Relaxed structures: Ti5MnIr6

One point defect at a time was put into Ti5MnIr6: Ir vacancy (13-fold site); Mn-on-Ir antisite (13-fold site). The perfect cell has 24 atoms. Its lattice was held, and the atoms relaxed.

Ti5MnIr6 (Immm), spin-polarized, relaxed in PBEsol:
{"group": "Immm", "cell": {"a": 4.077, "b": 6.95, "c": 12.112}, "sites": [["Ir", "4h", 0, 0.2779, 0.5], ["Ir", "8l", 0, 0.236, 0.1664], ["Mn", "2d", 0, 0.5, 0], ["Ti", "2a", 0, 0, 0], ["Ti", "4i", 0, 0, 0.3596], ["Ti", "4j", 0, 0.5, 0.3167]]}

A neutral Ir vacancy (13-fold site) in Ti5MnIr6 (Immm), 24-atom cell, spin-polarized, relaxed in PBEsol:
23
Lattice="-2.0386 -3.475 6.0561 2.0386 3.475 6.0561 -4.0773 6.9501 0" pbc="T T T"
Ti -2.02 3.654 1.589
Ir -0.001 1.652 1.934
Ir -4.109 5.298 2.056
Ti -4.072 3.441 3.815
Ti -0.004 3.504 3.878
Ir -2.007 1.86 3.977
Ir -2.039 5.119 4.091
Ti -0.021 -0.005 4.34
Mn -2.014 0.049 6.056
Ir 0.003 1.929 6.056
Ti -2.208 3.246 6.056
Ti -5.949 3.279 6.056
Ir -4.057 4.995 6.056
Ir -0.015 4.996 6.056
Mn -2.065 6.98 6.056
Ti -0.021 -0.005 7.772
Ir -2.039 5.119 8.021
Ir -2.007 1.86 8.136
Ti -0.004 3.504 8.234
Ti -4.072 3.441 8.297
Ir -4.109 5.298 10.056
Ir -0.001 1.652 10.178
Ti -2.02 3.654 10.523

A neutral Mn-on-Ir antisite (13-fold site) in Ti5MnIr6 (Immm), 24-atom cell, spin-polarized, relaxed in PBEsol:
24
Lattice="-2.0386 -3.475 6.0561 2.0386 3.475 6.0561 -4.0773 6.9501 0" pbc="T T T"
Ti -2.039 3.556 1.66
Ir 0.001 1.649 1.995
Ir -4.086 5.29 2.019
Ti -4.076 3.428 3.894
Ti -0.001 3.483 3.851
Ir -2.03 1.831 4.038
Ir -2.04 5.128 4.053
Ti -4.077 6.943 4.341
Mn -2.064 0.032 6.056
Mn -4.074 1.948 6.056
Ir -0.004 1.91 6.056
Ti -2.071 3.426 6.056
Ir -4.078 5.014 6.056
Ir 0 5.024 6.056
Mn -2.015 6.974 6.056
Ti -2.005 10.356 6.056
Ti -4.077 6.943 7.771
Ir -2.03 1.831 8.074
Ir -2.04 5.128 8.059
Ti -4.076 3.428 8.219
Ti -0.001 3.483 8.261
Ir 0.001 1.649 10.117
Ir -4.086 5.29 10.093
Ti -2.039 3.556 10.452
